Relaxed surfaces of Zr3MnMoNbGe3 (Immm)

Miller indices refer to the conventional cell with roughly a = 3.8 Å, b = 11.6 Å, c = 14.7 Å. A slab's termination, or an adsorbate's site, needn't be the most stable one. Unless it was free, the lattice is the bulk crystal's, which may come from another functional.

A (001) slab (12 Ge, 4 Mn, 4 Mo, 4 Nb and 12 Zr atoms, net moment 0.2 μB), relaxed in r2SCAN:
36
Lattice="3.8158 0 0 0 11.5472 0 0 0 27.4686" pbc="T T F"
Zr 0 0 7.745
Zr 0 3.889 7.808
Zr 0 7.658 7.808
Ge 1.908 1.921 8.012
Ge 1.908 9.626 8.012
Ge 1.908 5.774 8.176
Nb 0 1.897 10.076
Mo 1.908 3.815 10.066
Mn 0 5.774 10.126
Mo 1.908 7.732 10.066
Nb 0 9.65 10.076
Mn 1.908 0 10.16
Ge 1.908 5.774 11.951
Ge 1.908 1.919 12.058
Ge 1.908 9.628 12.058
Zr 0 3.853 12.599
Zr 0 7.694 12.599
Zr 0 0 12.66
Zr 1.908 5.774 14.808
Zr 1.908 1.921 14.87
Zr 1.908 9.626 14.87
Ge 0 3.855 15.411
Ge 0 7.692 15.411
Ge 0 0 15.518
Mn 1.908 0 17.343
Mn 0 5.774 17.308
Mo 0 1.959 17.403
Nb 1.908 3.877 17.393
Nb 1.908 7.67 17.393
Mo 0 9.589 17.403
Ge 0 0 19.292
Ge 0 3.852 19.457
Ge 0 7.695 19.457
Zr 1.908 1.884 19.661
Zr 1.908 5.774 19.724
Zr 1.908 9.663 19.661
